Relaxed crystal structures

Tl2AuPSe4 (P21/m), relaxed in r2SCAN+rVV10:
{"group": "P2_1/m", "cell": {"a": 6.61, "b": 6.981, "c": 9.445, "beta": 84.96}, "sites": [["Tl", "2e", 0.5825, 0.75, 0.1439], ["Tl", "2e", 0.2052, 0.75, 0.5466], ["Au", "2a", 0, 0, 0], ["P", "2e", 0.2975, 0.25, 0.2749], ["Se", "2e", 0.594, 0.25, 0.1501], ["Se", "2e", 0.3066, 0.25, 0.5047], ["Se", "4f", 0.1228, 0.9826, 0.2339]]}

K2AuPSe4 (P21/m), relaxed in r2SCAN+rVV10:
{"group": "P2_1/m", "cell": {"a": 6.648, "b": 7.039, "c": 9.731, "beta": 89.66}, "sites": [["K", "2e", 0.5611, 0.75, 0.1611], ["K", "2e", 0.1995, 0.75, 0.5398], ["Au", "2a", 0, 0, 0], ["P", "2e", 0.2852, 0.25, 0.2777], ["Se", "2e", 0.5683, 0.25, 0.1647], ["Se", "2e", 0.3062, 0.25, 0.5012], ["Se", "4f", 0.1064, 0.9859, 0.237]]}

Tl2AuPTe4 (I-42m), relaxed in r2SCAN+rVV10:
{"group": "I-42m", "cell": {"a": 8.313, "c": 6.961}, "sites": [["Tl", "4c", 0, 0.5, 0], ["Au", "2b", 0, 0, 0.5], ["P", "2a", 0, 0, 0], ["Te", "8i", 0.1686, 0.1686, 0.2207]]}

Tl2AgSbSe4 (C2/c), relaxed in r2SCAN+rVV10:
{"group": "C2/c", "cell": {"a": 14.6, "b": 8.176, "c": 7.126, "beta": 109.12}, "sites": [["Tl", "8f", 0.25, 0.1237, 0.257], ["Ag", "4e", 0, 0.8777, 0.25], ["Sb", "4e", 0, 0.368, 0.25], ["Se", "8f", 0.1124, 0.371, -0.0094], ["Se", "8f", 0.112, 0.1253, 0.4926]]}

Tl2AgSbSe4 (R3m), relaxed in r2SCAN+rVV10:
{"group": "R3m", "cell": {"a": 4.101, "c": 41.685}, "sites": [["Tl", "3a", 0, 0, 0], ["Tl", "3a", 0, 0, 0.246], ["Ag", "3a", 0, 0, 0.5041], ["Sb", "3a", 0, 0, 0.7596], ["Se", "3a", 0, 0, 0.1331], ["Se", "3a", 0, 0, 0.3877], ["Se", "3a", 0, 0, 0.6193], ["Se", "3a", 0, 0, 0.8719]]}

Tl2AgSbSe4 (I-42m), relaxed in r2SCAN:
{"group": "I-42m", "cell": {"a": 8.12, "c": 6.965}, "sites": [["Tl", "4c", 0, 0.5, 0], ["Ag", "2b", 0, 0, 0.5], ["Sb", "2a", 0, 0, 0], ["Se", "8i", 0.1716, 0.1716, 0.2229]]}

Tl2AgSbSe4 (R3m), relaxed in r2SCAN:
{"group": "R3m", "cell": {"a": 4.125, "c": 42.124}, "sites": [["Tl", "3a", 0, 0, 0], ["Tl", "3a", 0, 0, 0.2461], ["Ag", "3a", 0, 0, 0.5044], ["Sb", "3a", 0, 0, 0.7602], ["Se", "3a", 0, 0, 0.1333], ["Se", "3a", 0, 0, 0.3888], ["Se", "3a", 0, 0, 0.6192], ["Se", "3a", 0, 0, 0.8722]]}
